Relaxed structures from a DFT study of interstitial H in amorphous Ga-Zn oxide (Ga:Zn = 1:1)

They can include metastable forms and reference structures, such as a clean host or a free molecule. Learned potentials proposed many of the starting structures, and made any amorphous part.

A periodic cell (Ga36HO90Zn36, charge +1), relaxed in r2SCAN:
163
Lattice="12.6926 0 0 0 12.6926 0 0 0 12.6926" pbc="T T T"
Zn 10.691 2.759 0.082
O 10.978 7.86 0.138
O 4.256 9.38 0.056
O 5.59 3.024 0.195
O 7.627 12.663 0.303
O 2.023 3.432 0.364
O 11.613 4.75 0.382
Ga 7.345 6.784 0.361
O 4.272 12.588 0.375
O 8.725 2.952 0.639
Ga 1.202 1.84 0.749
Ga 2.497 9.219 0.774
Zn 7.272 10.715 0.762
O 8.873 5.88 0.883
O 9.274 10.434 1.125
O 12.173 2.28 1.31
Ga 8.21 1.317 1.375
O 2.225 10.975 1.425
O 11.962 11.773 1.52
O 4.02 5.376 1.557
O 6.082 7.249 1.601
Ga 5.112 8.786 1.551
O 0.604 8.929 1.645
Ga 3.355 12.38 1.935
Ga 5.785 2.994 2.071
Zn 2.83 4.021 2.082
Ga 10.17 11.681 2.1
O 2.105 1.057 2.169
Zn 12.136 4.243 2.244
O 3.393 8.319 2.219
O 6.057 10.2 2.233
Ga 0.607 10.718 2.244
O 9.679 0.729 2.296
Zn 8.707 4.484 2.321
O 6.699 4.546 2.358
O 6.789 1.556 2.52
Ga 5.403 5.863 2.64
Zn 11.121 1.837 2.948
Ga 12.555 7.908 2.975
O 10.428 3.656 3.134
O 4.279 3.001 3.152
O 1.255 3.856 3.179
O 12.396 6.028 3.223
O 10.826 8.241 3.392
O 4.204 12.182 3.6
Zn 6.064 0.309 3.826
Zn 1.625 1.982 3.81
Ga 2.768 7.943 3.899
O 8.788 5.539 4.049
Zn 10.445 6.492 4.01
O 7.873 8.74 3.963
Ga 6.742 10.136 3.978
O 0.732 10.985 4.019
O 10.345 11.379 3.954
O 7.614 11.798 3.996
O 5.543 6.673 4.238
O 12.49 1.37 4.298
Ga 1.141 5.363 4.314
Zn 9.649 9.373 4.261
O 2.817 6.147 4.361
O 0.978 8.091 4.395
Zn 7.439 6.923 4.551
Zn 12.07 12.063 4.679
Ga 4.414 2.767 4.975
Zn 9.936 4.161 4.989
O 3.208 9.328 4.999
Ga 3.899 11.018 5.05
Ga 8.97 11.852 5.236
O 5.783 1.579 5.322
O 2.717 2.131 5.48
Zn 1.333 9.813 5.469
O 5.668 10.601 5.455
Zn 4.344 6.226 5.657
O 0.648 4.534 5.853
O 4.538 4.289 6.028
O 10.628 5.96 5.96
O 9.33 10.198 6.006
Ga 12.161 1.829 6.074
O 10.661 2.845 6.163
H 11.896 8.944 6.295
O 11.698 0.008 6.443
O 2.626 11.548 6.372
O 7.733 7.02 6.463
O 8.553 0.319 6.605
Zn 1.934 3.554 6.841
O 12.578 9.412 6.792
Zn 2.33 0.759 6.851
Ga 6.641 1.51 6.937
Zn 12.1 5.379 7.049
Ga 9.334 6.546 7.12
O 4.64 7.291 7.229
Zn 9.631 1.8 7.364
O 0.744 2.011 7.412
Zn 6.041 10.73 7.365
O 7.924 2.756 7.453
Zn 6.463 7.117 7.831
Ga 9.359 9.715 7.751
Ga 4.664 4.115 7.853
O 6.19 12.69 7.958
O 5.342 2.423 8.105
O 0.531 6.606 8.099
O 9.922 8.012 8.139
Ga 0.504 8.386 8.245
Ga 11.893 12.127 8.172
Ga 2.818 11.085 8.343
O 2.937 4.049 8.402
O 8.947 5.287 8.429
Ga 3.888 8.436 8.437
O 2.172 9.2 8.353
O 4.511 10.187 8.354
O 7.7 10.268 8.425
Zn 8.158 12.179 8.404
O 3.225 0.269 8.539
O 10.477 10.997 8.592
Ga 7.521 4.087 8.662
O 11.535 4.435 8.718
O 5.987 5.124 8.651
O 11.054 1.1 8.835
O 0.812 11.65 8.945
Ga 4.856 0.941 9.1
Zn 12.375 2.679 9.133
O 7.141 7.617 9.633
Zn 0.23 5.521 9.661
Ga 9.978 4.441 9.864
Zn 9.119 7.412 9.9
O 12.599 8.911 9.905
O 4.127 7.591 10.046
O 8.518 0.351 10.068
Ga 2.743 3.624 10.234
Zn 11.029 10.101 10.22
O 8.199 3.642 10.3
O 0.902 3.659 10.342
Zn 5.638 6.407 10.32
Zn 7.298 9.411 10.379
Zn 2.185 0.379 10.48
Ga 10.096 1.2 10.465
O 2.81 11.169 10.524
O 3.409 1.95 10.585
Ga 1.178 10.239 10.593
O 5.679 0.696 10.699
O 10.703 2.94 10.789
O 10.125 6.028 10.825
O 9.428 9.267 10.792
O 3.592 5.064 11.005
Zn 2.644 6.908 10.973
Ga 7.182 12.54 11.241
O 0.835 6.296 11.341
O 6.518 10.8 11.452
O 12.323 10.847 11.494
O 1.735 8.809 11.825
Zn 4.451 11.038 11.773
O 6.449 5.594 11.926
Zn 12.645 7.999 11.862
O 0.966 0.675 12.022
O 10.608 0.597 12.101
Zn 4.608 1.533 12.134
Zn 7.417 3.783 12.063
Zn 0.682 4.521 12.196
Ga 12.143 12.388 12.426
Zn 4.655 4.787 12.548
Ga 10.435 6.08 12.641
O 7.766 8.491 12.599
Ga 9.531 9.024 12.649

A periodic cell (Ga36HO90Zn36, charge +1), relaxed in HSE06:
163
Lattice="12.6926 0 0 0 12.6926 0 0 0 12.6926" pbc="T T T"
Zn 10.688 2.755 0.074
O 10.976 7.854 0.13
O 4.251 9.386 0.066
O 5.591 3.023 0.201
O 7.625 12.667 0.302
O 2.009 3.426 0.376
O 11.613 4.754 0.38
Ga 7.346 6.783 0.368
O 4.258 12.592 0.377
O 8.723 2.944 0.634
Ga 1.194 1.838 0.76
Ga 2.495 9.228 0.78
Zn 7.279 10.713 0.762
O 8.873 5.88 0.878
O 9.281 10.434 1.12
O 12.167 2.282 1.31
Ga 8.207 1.319 1.373
O 2.225 10.973 1.447
O 11.958 11.762 1.51
O 4.027 5.367 1.56
O 6.075 7.25 1.595
Ga 5.106 8.784 1.552
O 0.6 8.933 1.656
Ga 3.349 12.385 1.938
Ga 5.79 3 2.073
Zn 2.833 4.013 2.081
Ga 10.171 11.686 2.09
O 2.106 1.063 2.175
Zn 12.134 4.25 2.243
O 3.388 8.315 2.211
O 6.061 10.185 2.232
Ga 0.602 10.717 2.247
O 9.678 0.728 2.284
Zn 8.708 4.498 2.328
O 6.7 4.549 2.357
O 6.791 1.564 2.517
Ga 5.405 5.862 2.635
Zn 11.113 1.845 2.944
Ga 12.55 7.912 2.979
O 10.43 3.664 3.137
O 4.29 3.006 3.157
O 1.256 3.864 3.184
O 12.404 6.034 3.225
O 10.833 8.242 3.417
O 4.206 12.181 3.595
Zn 6.062 0.325 3.828
Zn 1.613 1.987 3.815
Ga 2.76 7.95 3.888
O 10.323 11.39 3.945
Zn 10.461 6.49 4.027
O 7.862 8.749 3.977
Ga 6.73 10.138 3.98
O 0.702 10.982 4.018
O 7.595 11.798 4.011
O 8.798 5.544 4.053
O 5.548 6.653 4.235
Zn 9.638 9.383 4.247
O 12.48 1.37 4.303
Ga 1.147 5.371 4.312
O 2.813 6.164 4.361
O 0.977 8.094 4.388
Zn 7.439 6.923 4.554
Zn 12.046 12.066 4.673
Ga 4.41 2.775 4.977
Zn 9.933 4.158 4.992
O 3.201 9.341 4.971
Ga 3.897 11.022 5.046
Ga 8.955 11.848 5.237
O 5.782 1.597 5.325
O 2.722 2.128 5.481
Zn 1.33 9.816 5.456
O 5.657 10.593 5.454
Zn 4.343 6.228 5.655
O 0.669 4.563 5.859
O 4.524 4.288 6.038
O 10.626 5.954 5.972
O 9.332 10.205 6.003
Ga 12.159 1.816 6.079
O 10.666 2.835 6.158
H 11.935 8.885 6.282
O 11.711 0.003 6.448
O 2.637 11.548 6.373
O 7.738 7.006 6.463
O 8.555 0.316 6.603
Zn 1.938 3.553 6.835
O 12.59 9.377 6.784
Zn 2.333 0.756 6.857
Ga 6.627 1.524 6.941
Zn 12.109 5.388 7.053
Ga 9.333 6.544 7.124
O 4.639 7.3 7.23
Zn 9.622 1.801 7.345
O 0.743 2.015 7.403
Zn 6.029 10.738 7.365
O 7.915 2.755 7.456
Ga 9.365 9.723 7.741
Zn 6.464 7.114 7.822
Ga 4.663 4.113 7.858
O 6.187 0.008 7.951
O 5.338 2.424 8.112
O 0.532 6.611 8.111
O 9.907 8.017 8.133
Ga 11.898 12.126 8.173
Ga 0.519 8.386 8.25
Ga 2.816 11.084 8.344
O 2.942 4.04 8.406
O 8.948 5.282 8.425
Ga 3.891 8.436 8.444
O 2.18 9.198 8.362
O 4.506 10.185 8.357
O 7.707 10.277 8.412
Zn 8.143 12.189 8.401
O 3.233 0.263 8.542
O 5.988 5.119 8.647
O 10.494 10.985 8.585
Ga 7.522 4.09 8.659
O 11.529 4.44 8.724
O 11.055 1.092 8.836
O 0.816 11.641 8.933
Ga 4.854 0.941 9.101
Zn 12.364 2.685 9.128
O 7.143 7.625 9.625
Zn 0.232 5.516 9.661
Ga 9.972 4.443 9.865
Zn 9.122 7.416 9.898
O 12.612 8.91 9.906
O 4.128 7.58 10.042
O 8.519 0.346 10.071
Ga 2.741 3.617 10.232
Zn 11.036 10.092 10.213
O 0.904 3.655 10.339
O 8.194 3.653 10.295
Zn 5.658 6.421 10.318
Zn 7.317 9.426 10.363
Zn 2.196 0.371 10.501
Ga 10.097 1.193 10.458
O 2.805 11.166 10.526
O 3.409 1.947 10.586
Ga 1.181 10.235 10.595
O 5.682 0.69 10.694
O 10.687 2.935 10.779
O 10.111 6.023 10.829
O 9.434 9.266 10.798
O 3.577 5.049 11.018
Zn 2.654 6.891 10.982
Ga 7.183 12.54 11.244
O 0.837 6.294 11.34
O 6.528 10.802 11.452
O 12.328 10.854 11.48
O 1.734 8.817 11.838
Zn 4.454 11.039 11.782
O 6.449 5.602 11.929
Zn 12.652 7.993 11.859
O 0.967 0.671 12.039
O 10.621 0.595 12.085
Zn 4.617 1.531 12.13
Zn 7.419 3.786 12.062
Zn 0.684 4.52 12.192
Ga 12.146 12.383 12.421
Zn 4.663 4.787 12.548
Ga 10.433 6.078 12.639
O 7.779 8.48 12.604
Ga 9.534 9.02 12.65

A periodic cell (Ga36HO90Zn36, charge -1), relaxed in r2SCAN:
163
Lattice="12.6926 0 0 0 12.6926 0 0 0 12.6926" pbc="T T T"
O 10.969 7.845 0.114
O 4.309 9.422 0.084
Zn 10.66 2.637 0.173
O 5.583 2.986 0.221
Ga 7.371 6.706 0.347
O 7.428 12.686 0.303
O 1.946 3.384 0.407
O 11.606 4.719 0.442
O 4.245 12.579 0.429
O 8.663 2.903 0.655
Zn 7.242 10.709 0.688
Ga 1.119 1.802 0.836
Ga 2.542 9.214 0.751
O 9.222 10.468 0.755
O 8.884 5.836 0.927
Ga 8.137 1.266 1.378
O 12.095 2.187 1.435
O 11.952 11.701 1.376
O 4.02 5.365 1.52
O 2.205 10.917 1.509
O 6.115 7.227 1.578
O 0.603 8.835 1.593
Ga 5.161 8.776 1.554
Ga 10.149 11.551 1.885
Ga 3.311 12.367 1.969
O 9.666 0.588 2.07
Ga 5.754 2.98 2.103
Zn 2.797 4.049 2.065
O 2.077 1.037 2.233
O 3.433 8.286 2.184
O 6.148 10.16 2.239
Ga 0.519 10.627 2.168
Zn 12.081 4.087 2.313
Zn 8.678 4.413 2.329
O 6.663 4.537 2.374
O 6.777 1.561 2.583
Ga 5.378 5.865 2.624
Ga 12.476 7.82 2.88
Zn 10.915 1.653 3.205
O 4.249 3.006 3.185
O 10.328 3.526 3.158
O 1.261 3.926 3.191
O 12.278 5.953 3.167
H 10.231 10.815 3.298
O 10.776 8.192 3.363
O 4.192 12.138 3.612
Ga 2.784 7.903 3.848
Zn 6.016 0.304 3.86
Zn 1.681 2.081 3.861
O 8.756 5.501 4.027
Zn 10.41 6.448 4.001
Ga 6.778 10.151 4.016
O 0.323 10.754 3.952
O 7.9 8.749 4.081
O 7.598 11.829 4.071
O 5.52 6.73 4.199
Zn 9.677 9.431 4.211
Ga 1.109 5.476 4.289
O 2.879 6.118 4.305
O 0.952 7.851 4.3
O 12.628 1.515 4.381
Zn 7.432 6.893 4.5
Zn 12.108 12.217 4.621
O 10.394 0.375 4.721
O 2.987 9.383 4.889
Ga 4.392 2.766 5.021
Zn 9.923 4.108 4.993
Ga 3.847 10.988 5.073
Zn 1.063 9.596 5.343
Ga 8.954 12.164 5.278
O 5.748 1.569 5.352
O 5.609 10.493 5.443
O 2.722 2.149 5.565
Zn 4.356 6.216 5.644
O 0.7 4.692 5.857
O 10.587 5.899 5.94
O 9.525 10.46 5.855
O 4.591 4.302 6.051
Ga 12.13 1.745 6.16
O 10.731 2.917 6.239
O 7.658 6.866 6.414
O 2.756 11.583 6.445
O 12.584 12.581 6.51
O 8.354 0.46 6.737
Zn 1.914 3.61 6.823
Zn 2.076 0.711 6.9
O 12.655 9.562 6.907
Ga 6.623 1.529 6.966
Zn 12.061 5.352 7.053
Ga 9.297 6.532 7.062
O 4.602 7.316 7.211
O 7.825 2.947 7.311
Zn 6.013 10.757 7.337
Zn 9.531 1.982 7.39
O 0.713 2.185 7.469
Ga 9.442 9.791 7.575
Ga 12.318 11.249 7.713
Zn 6.428 7.123 7.784
Ga 4.652 4.117 7.88
O 9.849 8.05 7.989
O 6.075 12.689 7.98
O 0.534 6.588 8.069
O 5.347 2.44 8.178
Ga 0.524 8.365 8.214
O 7.765 10.306 8.277
O 2.927 4.081 8.414
O 4.545 10.152 8.394
Ga 2.873 11.078 8.354
Zn 8.071 12.221 8.44
O 8.924 5.388 8.491
Ga 3.922 8.396 8.522
O 10.643 10.949 8.453
O 3.118 0.296 8.617
Ga 7.504 4.169 8.629
O 2.217 9.102 8.579
O 10.825 1.414 8.732
O 5.949 5.166 8.673
O 11.481 4.522 8.778
O 0.984 11.388 8.956
Ga 4.771 0.95 9.109
Zn 12.307 2.72 9.072
O 7.131 7.643 9.546
Zn 0.229 5.549 9.662
Zn 9.127 7.392 9.779
Ga 9.953 4.452 9.925
O 12.573 8.808 9.901
O 8.472 0.374 10.087
O 4.181 7.543 10.117
Ga 2.689 3.618 10.229
O 8.16 3.614 10.245
Zn 11.075 10.113 10.156
O 0.854 3.654 10.338
Zn 5.719 6.42 10.335
Zn 7.34 9.423 10.268
Ga 10.072 1.284 10.391
Ga 1.277 10.136 10.503
Zn 2.25 0.355 10.573
O 3.418 1.983 10.623
O 9.443 9.253 10.635
O 2.879 11.166 10.628
O 5.565 0.578 10.714
O 10.627 3.006 10.936
O 10.035 6.045 10.876
Zn 2.653 6.87 11.013
O 3.526 5.032 11.052
Ga 7.14 12.536 11.219
O 0.82 6.266 11.363
O 6.557 10.761 11.396
O 12.406 10.787 11.421
Zn 12.647 7.988 11.83
O 1.791 8.75 11.814
Zn 4.495 11.068 11.765
O 6.463 5.524 11.915
O 10.639 0.55 11.96
Zn 7.425 3.715 12.036
O 0.986 0.67 12.058
Zn 4.585 1.508 12.168
Zn 0.622 4.471 12.197
Ga 12.164 12.343 12.3
O 7.775 8.36 12.444
Zn 4.662 4.734 12.524
Ga 9.51 8.951 12.472
Ga 10.446 6.044 12.674

A periodic cell (Ga36HO90Zn36, charge -1), relaxed in HSE06:
163
Lattice="12.6926 0 0 0 12.6926 0 0 0 12.6926" pbc="T T T"
O 10.965 7.842 0.103
O 4.298 9.414 0.094
Zn 10.653 2.621 0.172
O 5.578 2.986 0.23
O 7.428 12.683 0.301
O 1.932 3.385 0.416
O 11.609 4.732 0.444
Ga 7.368 6.707 0.353
O 4.233 12.576 0.425
O 8.656 2.894 0.652
Zn 7.244 10.706 0.686
Ga 1.115 1.803 0.84
Ga 2.533 9.217 0.759
O 9.221 10.458 0.762
O 8.881 5.834 0.918
Ga 8.131 1.263 1.375
O 12.095 2.19 1.434
O 11.948 11.688 1.362
O 4.024 5.358 1.53
O 2.2 10.915 1.519
O 6.106 7.225 1.575
O 0.598 8.837 1.604
Ga 5.149 8.769 1.559
Ga 10.149 11.553 1.874
Ga 3.306 12.366 1.967
O 9.662 0.585 2.053
Ga 5.759 2.983 2.105
Zn 2.801 4.037 2.064
O 2.086 1.045 2.228
O 3.423 8.287 2.187
O 6.144 10.145 2.237
Ga 0.512 10.627 2.167
Zn 12.082 4.09 2.309
Zn 8.681 4.425 2.335
O 6.665 4.535 2.376
O 6.775 1.561 2.576
Ga 5.382 5.86 2.622
Ga 12.473 7.823 2.888
Zn 10.899 1.656 3.209
O 4.261 3.01 3.191
O 10.331 3.532 3.161
O 1.266 3.925 3.197
O 12.296 5.958 3.179
H 10.235 10.827 3.294
O 10.779 8.187 3.375
O 4.19 12.136 3.606
Ga 2.767 7.917 3.846
Zn 6.015 0.312 3.862
Zn 1.674 2.075 3.864
O 0.31 10.763 3.944
O 8.768 5.506 4.031
Zn 10.427 6.445 4.018
Ga 6.764 10.15 4.015
O 7.883 8.752 4.084
O 7.584 11.822 4.078
O 5.525 6.703 4.2
Zn 9.657 9.43 4.193
Ga 1.117 5.467 4.29
O 2.865 6.141 4.314
O 0.946 7.87 4.3
O 12.625 1.507 4.387
Zn 7.432 6.89 4.506
Zn 12.098 12.219 4.631
O 10.376 0.359 4.692
O 2.981 9.396 4.878
Ga 4.395 2.771 5.022
Zn 9.922 4.101 4.997
Ga 3.843 10.992 5.069
Zn 1.052 9.605 5.33
Ga 8.948 12.157 5.272
O 5.752 1.581 5.352
O 5.599 10.494 5.44
O 2.729 2.148 5.562
Zn 4.352 6.217 5.644
O 9.517 10.456 5.848
O 0.719 4.705 5.869
O 10.585 5.889 5.952
O 4.572 4.3 6.06
Ga 12.146 1.743 6.164
O 10.734 2.89 6.225
O 7.667 6.86 6.417
O 2.767 11.589 6.449
O 12.561 12.581 6.517
O 8.352 0.457 6.729
Zn 1.925 3.607 6.825
Zn 2.104 0.717 6.91
O 12.667 9.564 6.912
Ga 6.626 1.53 6.963
Zn 12.074 5.372 7.054
Ga 9.298 6.529 7.069
O 4.606 7.319 7.214
O 7.825 2.939 7.32
Zn 6.005 10.763 7.336
Zn 9.533 1.971 7.377
O 0.722 2.18 7.468
Ga 9.442 9.792 7.564
Ga 12.325 11.245 7.712
Zn 6.432 7.112 7.78
Ga 4.658 4.111 7.884
O 6.083 0.002 7.976
O 9.838 8.053 7.983
O 0.533 6.602 8.077
O 5.346 2.434 8.17
Ga 0.536 8.374 8.217
O 7.77 10.312 8.269
O 2.939 4.074 8.422
O 4.543 10.149 8.393
O 10.649 10.937 8.44
Ga 2.875 11.075 8.354
Zn 8.073 12.227 8.437
O 8.925 5.383 8.489
Ga 3.926 8.395 8.523
O 3.136 0.288 8.622
Ga 7.51 4.166 8.63
O 2.227 9.099 8.575
O 10.818 1.422 8.738
O 5.956 5.155 8.671
O 11.479 4.525 8.778
O 0.993 11.38 8.947
Ga 4.783 0.948 9.106
Zn 12.303 2.726 9.065
O 7.131 7.646 9.543
Zn 0.233 5.545 9.658
Zn 9.126 7.394 9.779
Ga 9.953 4.454 9.927
O 12.582 8.818 9.899
O 8.477 0.362 10.094
O 4.181 7.535 10.11
Zn 11.073 10.112 10.146
Ga 2.691 3.615 10.233
O 8.161 3.62 10.244
O 0.859 3.656 10.334
Zn 5.73 6.426 10.332
Zn 7.353 9.437 10.251
Ga 10.066 1.29 10.391
Ga 1.273 10.142 10.507
Zn 2.261 0.353 10.587
O 3.413 1.982 10.628
O 9.444 9.252 10.642
O 2.874 11.163 10.629
O 5.586 0.605 10.706
O 10.616 3.009 10.936
O 10.029 6.042 10.877
Zn 2.659 6.866 11.019
O 3.517 5.025 11.065
Ga 7.14 12.535 11.221
O 0.823 6.27 11.355
O 6.553 10.765 11.389
O 12.403 10.803 11.402
Zn 12.649 7.986 11.82
O 1.784 8.762 11.823
Zn 4.487 11.055 11.774
O 6.46 5.53 11.92
O 10.65 0.558 11.951
Zn 7.426 3.719 12.036
O 0.984 0.671 12.067
Zn 4.594 1.506 12.165
Zn 0.622 4.477 12.192
Ga 12.165 12.346 12.295
Zn 4.666 4.737 12.529
O 7.782 8.351 12.451
Ga 9.508 8.948 12.474
Ga 10.442 6.043 12.671

A periodic cell (Ga36HO90Zn36, charge +1), relaxed in r2SCAN:
163
Lattice="12.6926 0 0 0 12.6926 0 0 0 12.6926" pbc="T T T"
Zn 10.678 2.735 0.121
O 4.257 9.358 0.062
O 5.596 3.031 0.207
O 11.016 7.867 0.152
O 1.982 3.425 0.338
O 7.631 12.654 0.314
O 11.657 4.803 0.407
Ga 7.36 6.775 0.383
O 4.303 12.592 0.388
O 8.708 2.96 0.667
Ga 2.495 9.221 0.749
Ga 1.175 1.838 0.76
Zn 7.282 10.695 0.762
O 8.893 5.901 0.934
O 9.28 10.433 1.118
O 12.157 2.281 1.344
Ga 8.209 1.311 1.381
O 2.233 10.983 1.381
O 11.957 11.769 1.49
O 3.979 5.375 1.564
O 6.062 7.233 1.594
Ga 5.11 8.777 1.557
O 0.648 8.942 1.724
Ga 3.356 12.384 1.926
Zn 2.838 3.948 2.027
Ga 5.788 2.99 2.08
Ga 10.169 11.688 2.082
O 2.101 1.054 2.171
Zn 12.143 4.242 2.232
O 3.372 8.332 2.234
O 6.061 10.181 2.237
Ga 0.628 10.761 2.228
O 9.687 0.737 2.302
Zn 8.686 4.466 2.32
O 6.673 4.555 2.371
O 6.798 1.561 2.532
Ga 5.372 5.858 2.636
Ga 12.445 7.866 2.854
Zn 11.107 1.862 2.999
O 4.273 2.991 3.148
O 10.435 3.694 3.124
O 1.272 3.798 3.161
O 12.456 6.041 3.25
O 10.738 8.175 3.317
O 4.21 12.172 3.589
Zn 6.062 0.298 3.805
Zn 1.599 1.914 3.845
Ga 2.773 8.012 3.916
O 10.325 11.35 3.934
Zn 10.333 6.47 4.009
O 7.872 8.7 3.967
Ga 6.755 10.108 3.98
O 0.802 11.086 3.984
O 7.6 11.781 3.979
O 8.713 5.48 4.074
O 5.46 6.703 4.227
O 12.461 1.359 4.338
Ga 1.159 5.246 4.297
Zn 9.658 9.349 4.286
O 0.829 8.265 4.404
O 2.678 6.279 4.488
Zn 7.378 6.897 4.559
Zn 12.033 12.075 4.584
Ga 4.397 2.746 4.975
Zn 9.912 4.113 4.995
O 3.116 9.39 5.008
H 0.59 7.69 5.144
Ga 3.927 11.04 5.058
Ga 8.946 11.857 5.227
O 5.759 1.551 5.306
O 2.711 2.109 5.491
O 5.67 10.555 5.46
Zn 1.336 10.108 5.59
Zn 4.314 6.224 5.684
O 0.65 4.524 5.865
O 10.592 5.922 5.931
O 4.512 4.287 6.014
O 9.264 10.196 5.99
O 10.65 2.754 6.093
Ga 12.124 1.695 6.171
O 2.676 11.574 6.399
O 11.834 12.539 6.442
O 7.707 6.972 6.459
O 8.54 0.345 6.576
Zn 2.336 0.771 6.923
Ga 6.653 1.495 6.902
Zn 1.917 3.529 6.862
O 12.65 9.696 6.893
Zn 12.07 5.376 7.021
Ga 9.314 6.51 7.118
O 4.641 7.29 7.244
Zn 9.585 1.886 7.419
O 0.755 1.995 7.429
O 7.878 2.816 7.358
Zn 6.071 10.732 7.375
Ga 9.364 9.675 7.725
Ga 4.666 4.101 7.844
Zn 6.463 7.102 7.846
Ga 12.178 11.329 7.769
O 0.518 6.68 7.966
O 6.222 12.686 7.952
O 5.338 2.407 8.078
O 9.887 7.971 8.131
Ga 0.499 8.461 8.187
O 2.942 4.053 8.402
O 8.943 5.265 8.441
O 4.548 10.174 8.374
O 7.731 10.28 8.429
Ga 2.861 11.067 8.419
Zn 8.238 12.192 8.383
Ga 3.926 8.418 8.49
O 2.22 9.147 8.488
O 10.53 10.925 8.53
O 3.257 0.258 8.587
Ga 7.514 4.071 8.652
O 11.54 4.5 8.719
O 5.98 5.113 8.658
O 10.882 1.383 8.769
O 0.931 11.492 8.928
Ga 4.905 0.925 9.093
Zn 12.339 2.69 9.106
Zn 0.3 5.557 9.548
O 7.145 7.624 9.633
Ga 9.989 4.46 9.882
Zn 9.12 7.429 9.905
O 12.562 8.9 9.881
O 8.553 0.309 10.079
O 4.183 7.583 10.098
Ga 2.747 3.62 10.238
Zn 11.014 10.158 10.238
O 8.194 3.585 10.278
O 0.904 3.664 10.29
Zn 5.677 6.391 10.339
Ga 10.089 1.292 10.424
Zn 7.308 9.43 10.353
Zn 2.269 0.377 10.572
O 3.436 1.966 10.617
Ga 1.202 10.217 10.558
O 2.852 11.169 10.591
O 5.717 0.707 10.702
O 9.432 9.28 10.804
O 10.699 3.032 10.886
O 10.073 6.043 10.86
O 3.591 5.057 11.021
Zn 2.667 6.905 10.975
Ga 7.213 12.528 11.241
O 0.846 6.286 11.255
O 6.529 10.792 11.463
O 12.348 10.852 11.471
Zn 12.61 7.963 11.725
O 1.712 8.789 11.824
Zn 4.482 11.029 11.794
O 6.476 5.577 11.943
O 0.971 0.677 12.033
Zn 7.422 3.756 12.043
O 10.619 0.634 12.055
Zn 4.645 1.531 12.138
Zn 0.647 4.509 12.121
Ga 12.132 12.395 12.383
Zn 4.663 4.794 12.557
O 7.783 8.479 12.624
Ga 10.439 6.086 12.662
Ga 9.546 9.015 12.654
